Relaxed surfaces of TaGaZr2O8 (I-4)

Miller indices refer to the conventional cell with roughly a = 5.0 Å, c = 10.6 Å. A slab's termination, or an adsorbate's site, needn't be the most stable one. Unless it was free, the lattice is the bulk crystal's, which may come from another functional.

A (112) slab (4 Ga, 32 O, 4 Ta and 8 Zr atoms), relaxed in r2SCAN with the first 21 atoms held:
48
Lattice="6.3161 0 0 0 7.0404 0 0 0 25.893" pbc="T T F"
O 2.879 1.6 10.698
O 0.491 3.355 10.822
O 0.312 0.166 11.088
Zr 4.354 0 11.488
Ga 1.196 1.76 11.488
Ta 4.354 3.52 11.488
Zr 1.196 5.28 11.488
O 5.274 5.155 11.747
O 4.942 1.885 12.242
O 2.689 3.818 12.34
O 2.549 6.743 12.547
O 1.102 1.921 13.346
O 0.917 5.12 13.62
O 4.845 6.875 13.744
O 4.666 3.686 14.011
Ta 2.392 0 14.411
Zr 5.55 1.76 14.411
Zr 2.392 3.52 14.411
Ga 5.55 5.28 14.411
O 3.312 1.635 14.67
O 2.98 5.406 15.164
O 4.797 2.386 7.482
O 5.084 5.663 7.78
O 2.193 6.885 8.029
O 2.222 3.746 8.109
Zr 6.234 3.436 8.545
Ga 3.165 5.36 8.491
O 0.817 1.672 8.639
Zr 3.149 1.878 8.557
Ta 0.02 6.883 8.684
O 4.739 0.536 9.468
O 0.566 5.301 9.458
O 4.437 3.417 9.627
O 3.075 5.542 10.388
O 0.759 0.296 15.288
O 0.578 3.201 15.499
O 5.518 5.434 16.235
O 5.234 1.461 16.485
O 2.891 3.383 16.64
Ga 3.531 1.754 17.035
O 2.703 0.153 17.065
Zr 3.762 5.317 17.344
Ta 0.383 3.527 17.4
Zr 0.31 7.034 17.406
O 1.345 5.112 17.914
O 5.004 3.726 18.148
O 0.943 1.914 18.15
O 5.021 6.521 18.423

A (118) slab (9 Ga, 72 O, 9 Ta and 18 Zr atoms), relaxed in r2SCAN with the first 48 atoms held:
108
Lattice="7.0404 0 0 3.5202 15.0257 0 0 0 28.5795" pbc="T T F"
Zr 5.28 12.823 12.139
Ga 8.801 12.823 12.139
O 1.885 7.555 12.271
O 3.686 9.34 12.414
O 5.12 14.961 12.363
O 6.743 1.812 12.473
O 5.155 6.997 12.479
O 6.875 9.04 12.526
O 8.961 14.651 12.479
O 3.818 1.577 12.56
Zr 3.52 3.661 12.753
Ta 7.04 3.661 12.753
Ga 5.28 9.524 13.367
Zr 8.801 9.524 13.367
O 5.406 4.257 13.5
O 7.206 6.042 13.643
O 8.64 11.663 13.592
O 1.635 3.698 13.708
O 5.441 11.352 13.708
O 6.743 13.538 13.701
O 3.355 5.741 13.755
O 3.818 13.304 13.789
Ta 3.52 0.362 13.982
Zr 7.04 0.362 13.982
Ga 1.76 6.225 14.596
Zr 5.28 6.225 14.596
O 1.885 0.958 14.729
O 5.12 8.364 14.821
O 5.155 0.4 14.936
O 3.686 2.743 14.872
O 1.921 8.053 14.936
O 3.222 10.24 14.93
O 6.875 2.442 14.984
O 7.338 10.005 15.017
Ta 3.52 12.089 15.21
Zr 7.04 12.089 15.21
Zr 1.76 2.926 15.824
Ga 5.28 2.926 15.824
O 1.6 5.065 16.049
O 8.926 12.685 15.957
O 3.686 14.47 16.1
O 5.441 4.755 16.165
O 3.818 6.706 16.246
O 6.743 6.941 16.158
O 5.155 12.126 16.165
O 6.875 14.169 16.212
Zr 3.52 8.79 16.439
Ta 7.04 8.79 16.439
O 6.066 7.564 7.562
O 2.37 7.691 7.593
Ga 7.723 7.594 8.266
Zr 4.224 7.974 8.279
O 4.25 9.947 8.471
O 3.228 4.204 8.837
O 6.67 4.086 8.911
O 8.475 11.034 9.076
Ga 4.949 4.436 9.479
Zr 1.447 4.399 9.712
O 8.13 6.459 9.74
O 4.795 6.362 9.912
O 6.987 8.693 9.912
O 3.409 0.696 10.146
O 7.003 0.802 10.062
O 3.333 8.362 10.151
Zr 3.446 10.477 10.189
Ta 7.257 10.556 10.321
Ga 1.676 1.061 10.744
O 5.36 11.062 10.744
Zr 5.217 1.161 10.875
O 4.925 3.267 11.068
O 1.699 2.905 11.25
O 3.384 12.422 11.315
O 7.196 12.489 11.301
O 7.127 4.954 11.418
O 2.928 5.167 11.373
Ta 3.578 6.954 11.439
Zr 7.096 7.102 11.447
O 8.737 10.292 11.439
Ga 5.281 14.617 16.985
Zr 8.828 14.64 17.016
O 7.171 11.008 17.223
O 5.387 1.719 17.313
O 2.002 1.396 17.371
O 8.587 8.669 17.47
O 5.386 9.169 17.453
O 3.371 3.549 17.578
Ta 3.825 5.422 17.632
Zr 7.316 5.509 17.562
O 3.282 10.702 17.566
O 7.38 3.499 17.671
Zr 5.274 11.308 18.231
Ga 8.688 11.348 18.181
O 5.181 13.381 18.39
O 2.173 5.876 18.471
O 9.069 13.114 18.545
O 5.38 5.762 18.59
O 3.914 0.049 18.885
O 6.854 0.215 18.869
Zr 3.302 2.007 18.909
Ta 6.825 2.085 18.902
O 7.216 11.675 19.609
O 1.502 2.262 19.833
O 5.267 2.519 19.807
O 4.213 11.62 19.932
Zr 3.9 13.518 20.078
Ta 7.465 13.515 20.074
O 5.814 13.878 20.931
O 9.008 13.688 21.086

A (100) slab (5 Ga, 40 O, 5 Ta and 10 Zr atoms), relaxed in r2SCAN with the first 20 atoms held:
60
Lattice="4.9783 0 0 0 10.4884 0 0 0 27.4387" pbc="T T F"
O 3.612 0.908 12.176
O 1.248 6.909 12.244
O 1.544 4.336 12.353
O 3.964 3.579 12.478
O 3.503 8.823 12.471
O 0.946 9.58 12.597
O 1.241 1.665 12.705
O 3.856 6.152 12.774
Zr 2.489 0 13.719
Ga 0 2.622 13.719
Ta 2.489 5.244 13.719
Zr 0 7.866 13.719
O 3.737 1.665 14.733
O 1.123 6.152 14.665
O 4.033 9.58 14.842
O 1.014 3.579 14.96
O 1.475 8.823 14.967
O 3.435 4.336 15.086
O 3.73 6.909 15.195
O 1.367 0.908 15.263
O 3.657 7.108 7.65
O 1.196 9.404 7.62
O 0.82 1.819 7.775
O 3.661 4.266 7.793
Zr 1.964 0.509 8.57
Ga 4.672 2.963 8.665
Ta 2.95 5.738 8.723
Zr 0.112 8.147 8.655
O 1.131 6.232 8.949
O 3.332 1.918 9.46
O 3.887 9.675 9.64
O 0.747 3.601 10.086
O 3.773 6.947 10.201
O 1.088 0.965 10.32
O 3.236 4.574 10.313
O 1.238 8.819 10.255
Zr 2.37 2.68 11.207
Ta 4.854 10.311 11.204
Zr 4.946 5.172 11.254
Ga 2.469 7.883 11.253
Zr 2.608 2.68 16.231
Zr 0.033 5.172 16.184
Ga 2.51 7.883 16.186
Ta 0.124 10.311 16.234
O 3.891 0.965 17.119
O 1.743 4.574 17.126
O 1.205 6.947 17.237
O 3.74 8.819 17.184
O 4.231 3.601 17.353
O 1.091 9.675 17.799
O 1.646 1.918 17.979
O 3.847 6.232 18.489
Ta 2.029 5.738 18.715
Ga 0.307 2.963 18.774
Zr 4.866 8.147 18.783
Zr 3.015 0.509 18.869
O 1.317 4.266 19.646
O 4.158 1.819 19.663
O 1.321 7.108 19.789
O 3.782 9.404 19.819

A (101) slab (3 Ga, 24 O, 3 Ta and 6 Zr atoms), relaxed in r2SCAN with the first 12 atoms held:
36
Lattice="4.9783 0 0 -2.4892 5.8049 0 0 0 27.6892" pbc="T T F"
O -1.248 4.542 11.997
Zr 0 2.603 12.199
O 3.964 0.563 12.613
O 1.544 1.301 12.824
Ga 2.489 4.972 13.324
O 1.248 3.672 13.83
O -1.123 2.761 13.983
Ta 2.489 1.536 14.448
O -1.475 5.304 14.855
O 3.435 0.129 15.293
Zr 0 3.904 15.573
O 1.123 1.95 15.692
O 0.857 0.326 7.339
Zr -0.416 4.712 8.003
O 1.327 3.506 8.089
O -1.165 2.741 8.266
Ga -0.131 1.21 8.614
O 3.323 0.151 9.105
O -1.517 4.833 9.649
Ta 2.301 3.251 9.655
O 1.018 1.614 10.134
O 3.401 2.156 10.874
O 1.08 4.039 11.027
Zr 2.47 0.15 11.053
O 3.771 2.368 16.517
Zr -0.003 0.451 16.667
O 1.464 4.272 17.166
O -0.942 5.031 17.4
Ga 2.61 2.977 17.79
O 1.244 1.729 18.148
O 3.928 0.496 18.78
Ta 0.007 4.965 19.112
O -1.217 3.227 19.216
Zr 0.269 1.806 19.767
O 1.01 3.684 20.119
O 1.534 0.183 20.335

A (215) slab (7 Ga, 56 O, 7 Ta and 14 Zr atoms), relaxed in r2SCAN with the first 30 atoms held:
84
Lattice="9.4584 0 0 -2.9076 9.0004 0 0 0 25.5637" pbc="T T F"
O 2.175 6.121 10.9
Zr 2.109 3.972 11.075
O -2.018 7.266 11.194
O 3.601 8.95 11.383
Ta 4.218 1.061 11.457
O 5.077 6.378 11.463
Ga 3.419 7.149 11.838
O 2.608 1.942 11.924
O 0.984 8.264 11.957
O 0.202 0.794 12.08
Zr 5.528 4.238 12.22
O 5.551 2.125 12.278
O 7.703 3.474 12.427
Zr 7.637 1.326 12.602
O 3.51 4.619 12.721
O -0.329 6.304 12.91
O 1.146 3.731 12.989
Ta 6.838 7.414 12.983
Ga -0.511 4.503 13.365
O 6.511 5.617 13.483
O 5.228 8.296 13.451
O 2.822 7.148 13.607
Zr 1.597 1.591 13.747
O -1.287 8.479 13.805
O 3.773 0.827 13.954
Zr 0.799 7.68 14.128
O -0.42 1.973 14.248
O 5.199 3.657 14.437
O 6.674 1.085 14.516
Ta 2.908 4.768 14.51
O 2.142 7.988 7.031
O 1.781 0.843 7.274
Zr 1.542 2.813 7.746
O 2.077 4.824 7.707
O 3.66 2.37 7.851
O -0.431 3.322 7.861
Zr 3.453 0.245 8.115
Ta 2.546 6.609 8.204
O 4.61 5.368 8.419
O 6.497 2.711 8.525
O -1.782 5.796 8.736
Ga 4.807 3.523 8.763
O 0.872 7.159 8.929
O 3.904 7.631 9.096
Ta 8.01 3.992 9.318
O 6.052 8.768 9.346
Zr 7.021 0.749 9.399
O 4.873 0.835 9.645
Zr 5.868 6.558 9.557
O 1.381 2.505 9.702
O 2.444 0.006 9.939
Ga 0.751 0.768 10.303
O 8.079 2.05 10.398
O 6.39 4.549 10.372
O 4.024 3.437 10.483
O 0.019 4.721 10.453
Zr -0.012 6.837 10.751
Ga 5.038 1.888 14.917
O 2.452 3.043 15.1
O 1.318 5.633 15.098
O -0.999 4.309 15.16
Zr 4.188 8.071 15.324
O 4.014 5.866 15.613
O 6.287 7.135 15.562
O 2.149 8.298 15.723
O 1.367 0.968 15.962
Ta 8.323 2.154 16.035
Zr 6.283 4.924 16.148
O -0.158 7.545 16.068
Ga -1.869 8.206 16.099
O 8.14 0.336 16.545
O 4.299 1.884 16.577
O 6.756 2.917 16.571
Zr 0.141 5.012 16.848
Zr 2.537 2.199 17.177
O 0.126 2.948 17.222
O -1.653 5.519 17.318
O 2.358 4.283 17.541
Ta 1.273 8.069 17.486
Ga 3.551 5.681 17.677
O 5.201 5.033 17.768
O 3.147 7.464 17.857
O 0.763 6.471 18.197
O 3.077 0.398 18.253

A (116) slab (7 Ga, 56 O, 7 Ta and 14 Zr atoms), relaxed in r2SCAN with the first 32 atoms held:
84
Lattice="7.0404 0 0 0 11.791 0 0 0 26.2682" pbc="T T F"
O 3.222 5.949 11.474
Ga 1.76 1.922 11.56
Zr 5.28 1.922 11.56
O 5.12 4.073 11.561
O 0.298 5.725 11.585
Zr 0 7.818 11.56
Ta 3.52 7.818 11.56
O 1.921 3.776 11.708
O 1.885 8.488 12.241
O 3.686 10.278 12.197
O 6.875 9.991 12.34
O 5.155 7.955 12.506
O 6.743 2.797 13.039
O 1.6 0.92 13.126
Ta 0 4.665 13.125
Zr 3.52 4.665 13.125
Zr 1.76 10.56 13.125
Ga 5.28 10.56 13.125
O 3.818 2.572 13.151
O 5.441 0.623 13.273
O 5.406 5.335 13.806
O 0.166 7.126 13.763
O 3.355 6.838 13.905
O 1.635 4.802 14.071
O 3.222 11.435 14.605
Zr 0 1.512 14.691
Ta 3.52 1.512 14.691
Ga 1.76 7.407 14.691
Zr 5.28 7.407 14.691
O 5.12 9.558 14.692
O 0.298 11.211 14.716
O 1.921 9.261 14.839
O 7.003 7.924 7.597
O 3.381 7.793 7.659
O 5.138 2.642 7.859
O 1.792 2.983 7.871
Ga 1.674 8.196 8.219
O 3.208 0.6 8.31
O 0.12 0.428 8.364
Zr 5.207 8.267 8.416
O 5.011 10.293 8.395
Zr 7.02 2.392 8.499
Ta 3.434 2.394 8.577
O 1.689 10.011 8.852
O 6.919 4.466 9.232
O 3.557 4.422 9.266
Ta 0.187 10.916 9.738
Zr 3.665 10.901 9.687
O 1.532 7.141 9.888
Ga 5.242 5.04 9.968
Zr 1.71 5.146 10.048
O 3.743 8.847 10.049
O 6.563 9.122 10.026
O 5.35 6.853 10.081
O 5.424 0.083 10.517
O 3.422 1.922 10.504
O 0.101 2.101 10.52
O 1.585 11.583 10.867
O 3.727 3.502 15.442
O 1.858 1.797 15.613
O 6.826 3.411 15.618
O 5.146 1.215 15.683
O 1.668 6.355 16.238
Zr 3.484 10.078 16.214
O 5.409 6.002 16.308
O 6.756 8.232 16.258
Ta 0.036 10.101 16.269
O 3.85 8.098 16.39
Zr 1.715 4.129 16.628
Ga 5.201 4.122 16.562
O 0.162 0.422 17.226
O 1.612 10.026 17.245
O 5.394 10.474 17.171
O 3.35 0.185 17.463
Ga 1.805 1.142 17.51
O 3.484 4.911 17.626
Zr 5.268 0.916 17.702
Zr 0.192 6.779 17.778
Ta 3.701 6.757 17.796
O 5.251 2.769 17.881
O 0.3 4.893 17.878
O 1.886 2.79 18.086
O 5.293 7.108 18.716
O 2.096 7.232 18.67

A (113) slab (9 Ga, 72 O, 9 Ta and 18 Zr atoms), relaxed in r2SCAN with the first 39 atoms held:
108
Lattice="7.0404 0 0 3.5202 14.884 0 0 0 25.9485" pbc="T T F"
O 5.155 4.124 11.007
O 3.686 12.425 11.221
O 5.12 0.142 11.335
Ta 3.52 9.889 11.393
Zr 7.04 9.889 11.393
O 6.875 12.197 11.447
O 5.441 14.791 11.568
O 8.926 10.74 11.827
O 3.222 8.089 11.901
Ga 5.28 12.985 12.013
Zr 8.801 12.985 12.013
O 7.338 7.911 12.077
O 5.155 10.317 12.247
O 7.206 3.734 12.461
Zr 3.52 1.198 12.633
Ta 7.04 1.198 12.633
O 5.12 6.335 12.575
O 3.355 3.506 12.687
O 1.921 6.1 12.809
O 5.406 2.049 13.068
O 10.263 14.282 13.141
Ga 1.76 4.294 13.253
Zr 5.28 4.294 13.253
O 7.338 14.104 13.317
O 1.635 1.626 13.487
O 7.206 9.927 13.702
O 5.12 12.528 13.816
Zr 3.52 7.391 13.874
Ta 7.04 7.391 13.874
O 3.355 9.699 13.928
O 8.961 12.293 14.049
O 5.406 8.242 14.308
O 6.743 5.591 14.381
Zr 5.28 10.487 14.494
Ga 8.801 10.487 14.494
O 3.818 5.413 14.558
O 8.675 7.82 14.728
O 3.686 1.236 14.942
O 1.6 3.837 15.056
O 5.185 6.717 7.064
O 8.531 6.366 7.169
O 4.62 11.279 7.518
Zr 3.387 6.302 7.823
O 3.167 8.564 7.771
O 6.908 8.577 7.807
Ta 6.834 6.39 7.936
O 8.316 11.324 7.891
O 6.657 4.58 8.197
O 3.648 4.392 8.254
Ga 8.56 9.407 8.281
Zr 5.006 9.527 8.277
O 1.336 2.31 8.729
O 7.259 14.518 8.819
Zr 3.572 12.431 8.922
O 10.36 14.568 8.869
Ta 7.18 12.411 9.068
O 5.182 2.348 9.194
O 5.37 13.178 9.255
Ga 5.268 0.519 9.493
O 6.432 10.689 9.522
Zr 1.715 0.508 9.562
O 3.536 10.444 9.586
O 3.616 6.557 9.828
Zr 7.186 3.448 9.859
O 6.842 6.511 9.892
O 8.779 12.729 9.924
Ta 3.738 3.526 9.955
O 8.518 8.812 10.072
O 1.878 4.642 10.322
O 5.225 8.701 10.331
O 3.059 1.875 10.616
O 7.249 1.578 10.796
Ga 5.191 6.94 10.848
Zr 1.756 6.762 10.905
Ta 7.033 13.51 15.056
Zr 3.509 13.594 15.097
O 6.849 0.849 15.35
O 5.55 3.542 15.251
O 6.738 11.757 15.684
O 5.446 14.215 15.805
Ga 5.219 1.804 15.919
O 3.849 11.628 15.862
Zr 1.728 1.926 16.095
O 3.629 7.463 16.056
O 8.632 13.743 16.056
O 8.65 10.026 16.26
Zr 7.004 4.761 16.351
Ta 3.484 4.919 16.397
O 6.869 7.237 16.361
O 5.465 9.737 16.475
Ga 5.24 7.925 16.71
O 3.374 3.157 16.849
Zr 8.756 8.058 16.986
O 1.895 5.774 17.094
O 7.417 3.092 17.151
O 5.091 5.449 17.209
O 5.168 0.972 17.614
Zr 7.072 10.832 17.686
Ta 3.598 10.859 17.65
O 1.995 1.039 17.838
O 3.701 13.518 17.784
Ga 5.391 14.17 17.849
O 3.339 9.047 18.048
Zr 8.806 14.044 18.08
O 6.919 13.231 18.187
O 7.521 9.047 18.313
O 9.008 11.634 18.339
O 5.162 11.214 18.573

A (118) slab (9 Ga, 72 O, 9 Ta and 18 Zr atoms), relaxed in r2SCAN with the first 40 atoms held:
108
Lattice="7.0404 0 0 3.5202 15.0257 0 0 0 27.3509" pbc="T T F"
Ta 3.52 6.959 11.524
Zr 7.04 6.959 11.524
Zr 5.28 12.823 12.139
Ga 8.801 12.823 12.139
O 1.885 7.555 12.271
O 3.686 9.34 12.414
O 5.12 14.961 12.363
O 6.743 1.812 12.473
O 5.155 6.997 12.479
O 6.875 9.04 12.526
O 8.961 14.651 12.479
O 3.818 1.577 12.56
Zr 3.52 3.661 12.753
Ta 7.04 3.661 12.753
Ga 5.28 9.524 13.367
Zr 8.801 9.524 13.367
O 5.406 4.257 13.5
O 7.206 6.042 13.643
O 8.64 11.663 13.592
O 1.635 3.698 13.708
O 5.441 11.352 13.708
O 6.743 13.538 13.701
O 3.355 5.741 13.755
O 3.818 13.304 13.789
Ta 3.52 0.362 13.982
Zr 7.04 0.362 13.982
Ga 1.76 6.225 14.596
Zr 5.28 6.225 14.596
O 1.885 0.958 14.729
O 5.12 8.364 14.821
O 5.155 0.4 14.936
O 3.686 2.743 14.872
O 1.921 8.053 14.936
O 3.222 10.24 14.93
O 6.875 2.442 14.984
O 7.338 10.005 15.017
Ta 3.52 12.089 15.21
Zr 7.04 12.089 15.21
Zr 1.76 2.926 15.824
Ga 5.28 2.926 15.824
O 6.992 7.481 7.632
O 3.383 7.419 7.655
Ga 8.71 7.651 8.278
Zr 5.2 7.712 8.482
O 5.133 13.965 8.548
O 8.83 14.313 8.631
O 5.093 9.783 8.685
O 3.213 11.87 8.749
O 7.152 11.713 8.79
O 6.94 3.96 8.91
O 3.469 4.083 8.851
O 8.719 9.453 9.035
Ta 3.432 13.616 9.228
Zr 7.012 13.63 9.15
Ga 5.206 4.351 9.47
Zr 1.694 4.435 9.686
O 1.532 6.516 9.853
O 5.273 6.158 10.003
Zr 3.688 10.238 9.965
Ta 7.23 10.222 9.975
O 3.393 0.61 10.096
O 7.086 0.551 10.129
O 3.732 8.185 10.146
O 6.561 8.424 10.156
Ga 1.722 1.082 10.884
O 5.402 11.145 10.926
Zr 5.236 1.158 10.954
O 5.088 3.168 11.045
O 3.414 12.951 11.092
O 7.134 13.146 11.135
O 1.821 2.876 11.222
O 8.591 10.798 11.225
O 3.122 5.096 11.35
O 7.291 4.884 11.391
O 5.505 4.733 16.1
O 1.752 5.071 16.077
O 5.153 11.687 16.175
O 8.898 12.269 16.163
O 3.72 13.975 16.19
O 6.752 6.906 16.324
O 3.786 6.755 16.391
Zr 3.539 8.767 16.366
O 6.827 13.88 16.35
Ta 7.141 8.787 16.469
O 1.841 1.359 17.295
O 5.161 1.722 17.254
Ga 5.201 14.483 17.339
O 8.717 8.6 17.415
O 5.428 9.025 17.389
Zr 8.752 14.494 17.404
O 3.204 3.564 17.517
O 7.345 3.453 17.578
O 7.229 10.722 17.622
Ta 3.192 5.434 17.664
Zr 6.75 5.376 17.671
O 3.379 10.499 17.84
Ga 8.868 11.438 17.976
Zr 5.288 11.195 18.149
O 6.982 0.142 18.512
O 5.26 13.016 18.53
O 4.903 5.572 18.583
O 1.639 5.839 18.598
O 8.907 13.013 18.725
O 3.831 0.1 18.756
Ta 7.257 1.953 18.841
Zr 3.747 1.979 18.866
O 5.647 2.396 19.747
O 1.794 2.207 19.804

A (103) slab (4 Ga, 32 O, 4 Ta and 8 Zr atoms), relaxed in r2SCAN with the first 18 atoms held:
48
Lattice="4.9783 0 0 -2.4892 9.125 0 0 0 25.943" pbc="T T F"
Zr 2.489 1.507 11.22
O 1.014 3.078 11.286
O -1.248 8.875 11.285
Ta 2.489 5.051 11.936
O 3.435 3.411 11.978
O -1.123 6.347 12.135
O 1.248 7.215 12.45
O 3.964 1.036 12.721
Ga 2.489 8.595 12.651
O 1.123 4.799 13.222
O 1.544 1.573 13.268
Zr 0 3.014 13.366
O -1.248 4.801 14.146
Zr 0 6.558 14.081
O -1.475 8.129 14.147
Ta 2.489 0.977 14.797
O 0.946 8.462 14.839
O 3.856 2.273 14.996
O 3.832 0.811 7.312
O 3.331 4.14 7.263
Zr 2.594 2.366 7.848
O 1.494 7.21 7.874
Zr 2.533 5.556 8.446
O 1.204 3.869 8.494
Ta 2.24 8.87 8.597
O 1.185 1.1 8.752
O -1.306 7.465 8.924
O 3.559 2.392 9.602
Ga 0.001 3.611 9.832
O -1.037 5.136 9.959
O 1.109 8.892 10.117
O 1.521 5.729 10.389
Zr -0.105 7.152 10.542
O 1.332 3.099 15.397
Ga 2.605 4.476 15.616
O 1.323 5.918 15.68
O -1.053 6.553 15.94
O 1.239 0.657 16.192
Zr 2.54 8.016 16.362
O 3.745 4.235 17.011
Zr 0.163 2.612 17.126
O 3.835 0.784 17.207
Ta 0.16 6.006 17.392
O 1.552 7.175 17.85
Ga 2.254 0.378 18.041
O 0.906 4.445 18.034
O -0.901 7.797 18.044
O 1.275 1.797 18.54

A (111) slab (7 Ga, 56 O, 7 Ta and 14 Zr atoms), relaxed in r2SCAN with the first 32 atoms held:
84
Lattice="7.0404 0 0 -3.5202 11.0633 0 0 0 27.1969" pbc="T T F"
Zr 0 4.972 11.524
Ta 3.52 4.972 11.524
O 1.885 5.927 11.531
O 3.686 1.07 11.902
O 5.155 5.738 12.095
O -0.166 0.967 12.206
Zr 1.76 1.926 12.358
Ga 5.28 1.926 12.358
O -1.921 8.417 12.506
O 3.222 3.591 12.785
O 1.921 8.312 12.82
O 0.298 3.511 13.022
Ta 0 9.943 13.193
Zr 3.52 9.943 13.193
O -1.635 10.899 13.199
O 0.166 6.041 13.57
O 1.635 10.709 13.764
O 3.355 5.939 13.875
Zr -1.76 6.897 14.027
Ga 1.76 6.897 14.027
O 5.12 2.326 14.175
O 1.921 2.22 14.488
O -0.298 8.562 14.454
O 3.818 8.482 14.691
Ta 0 3.852 14.861
Zr 3.52 3.852 14.861
O 5.406 4.807 14.868
O -3.355 11.013 15.239
O 1.635 4.618 15.432
O -0.166 10.911 15.543
Ga 1.76 0.806 15.696
Zr 5.28 0.806 15.696
O 4.64 4.164 7.526
O -1.326 6.623 7.618
O 1.654 4.654 7.975
Zr 3.744 5.819 8.207
O 1.898 7.076 8.445
Ta 0.239 6.098 8.46
O 0.222 1.915 8.725
O 3.322 1.971 8.857
Ga 1.738 3.02 8.97
Zr 5.207 2.953 9.061
O 1.259 9.575 9.163
O -2.026 9.813 9.351
O -0.463 4.672 9.482
O 3.734 4.527 9.717
O 5.407 0.909 9.825
Zr 3.602 0.028 9.897
Ta 0.194 0.142 9.92
O 3.877 7.175 10.036
O -0.13 7.108 10.172
Zr 1.835 8.195 10.481
O 1.739 0.848 10.578
Ga -1.737 8.262 10.618
O 1.541 3.453 10.801
O 3.113 9.764 11.084
O 5.388 3.33 11.152
O 0.063 9.499 11.305
O 1.679 7.332 15.814
O -0.313 2.492 16.083
O -1.631 7.207 16.172
O 3.825 2.403 16.37
Ta 3.547 8.597 16.608
O 3.647 4.905 16.806
Zr -0.028 8.734 16.828
O 1.967 9.699 16.847
Ga -1.795 5.648 17.134
O -0.193 4.833 17.156
O -1.995 9.568 17.233
Zr 1.708 5.851 17.321
O 1.557 1.357 17.43
O 5.542 1.125 17.786
O 3.32 7.234 17.848
O 0.443 7.28 18.046
Ta 3.483 2.837 18.236
Zr -0.082 2.731 18.26
O 1.886 3.917 18.437
O 0.051 10.043 18.616
Ga 1.801 10.591 18.701
O 5.083 3.647 18.785
Zr 1.645 0.07 18.98
O 3.425 10.135 19.309
O 3.245 1.497 19.455
O 0.528 1.66 19.711

A (107) slab (8 Ga, 64 O, 8 Ta and 16 Zr atoms), relaxed in r2SCAN with the first 39 atoms held:
96
Lattice="4.9783 0 0 -2.4892 18.1962 0 0 0 27.8712" pbc="T T F"
O -1.014 7.626 11.763
O 3.435 10.114 11.804
Zr 2.489 3.778 11.921
O 3.737 0.148 12.015
O 1.123 15.808 11.987
Ta 2.489 11.685 12.28
O 1.014 5.249 12.478
O 1.544 7.965 12.451
Ga 0 1.395 12.639
O -1.123 12.852 12.877
O -1.248 15.519 12.865
Zr 0 9.301 12.997
O 3.964 2.859 13.197
O 3.435 5.347 13.239
O 1.123 11.041 13.422
O 1.248 13.577 13.449
Zr 0 17.208 13.356
Ta 2.489 6.918 13.715
O 1.014 0.482 13.913
O 1.544 3.198 13.886
Ga 2.489 14.824 14.073
O 3.856 8.085 14.312
O -1.248 10.752 14.3
Zr 0 4.534 14.432
O 1.475 16.288 14.632
O 3.435 0.58 14.674
Zr 0 12.44 14.791
O 1.123 6.274 14.857
O 1.248 8.81 14.884
Ta 2.489 2.151 15.15
O -1.475 13.911 15.348
O -0.946 16.627 15.321
Ga 2.489 10.057 15.508
O 3.856 3.318 15.747
O 3.73 5.985 15.734
Zr 2.489 17.963 15.867
O 1.475 11.521 16.067
O 0.946 14.009 16.109
Zr 0 7.673 16.226
O 1.321 6.277 7.54
O 4.094 3.837 8.115
Ta 0.506 7.699 8.499
O 1.772 9.018 8.536
O 1.192 11.999 8.484
Zr 2.781 5.278 8.696
O 1.103 1.582 8.808
O 3.695 7.004 8.883
O -0.685 9.368 9.226
Zr 2.335 13.33 9.316
O 1.329 17.607 9.404
Ta 0.106 2.97 9.502
Ga 0.166 10.978 9.621
O 1.175 14.94 9.573
O 1.464 4.262 9.857
O 1.224 7 10.093
Zr 2.445 0.635 10.204
O -1.075 12.3 10.231
O -1.439 14.997 10.215
O 3.549 2.353 10.446
Zr 2.669 8.729 10.444
O 3.831 4.902 10.566
Ta 2.195 16.379 10.581
O 1.208 10.211 10.975
O 1.498 12.842 11.079
O -1.257 17.548 11.069
O 1.12 2.193 11.346
Ga -0.031 6.171 11.358
Zr -0.108 14.171 11.644
O 1.014 1.559 16.152
O 1.254 4.113 16.342
Ta -0.105 15.482 16.649
O 3.55 9.209 16.705
O -1.005 11.798 16.662
O 1.179 16.835 17.039
O 3.508 1.351 17.149
Ga 2.594 5.276 17.08
O 1.65 6.868 17.369
Zr 2.422 13.003 17.373
Zr -0.081 2.945 17.639
O 0.987 9.383 17.656
O -1.672 14.967 17.66
O -1.472 17.631 17.785
O -0.805 7.229 18.095
Ta -0.123 10.89 18.121
O 3.621 4.312 18.233
Zr 2.706 8.372 18.403
Ga 2.274 0.731 18.471
O 0.736 14.973 18.605
O 1.256 11.977 18.693
O 1.146 2.095 18.894
O -1.242 12.72 18.985
Zr 2.091 16.616 19.004
O -1.229 9.942 19.295
Ga -0.793 14.396 19.471
O 0.864 17.973 19.605
O -1.772 15.609 20.328
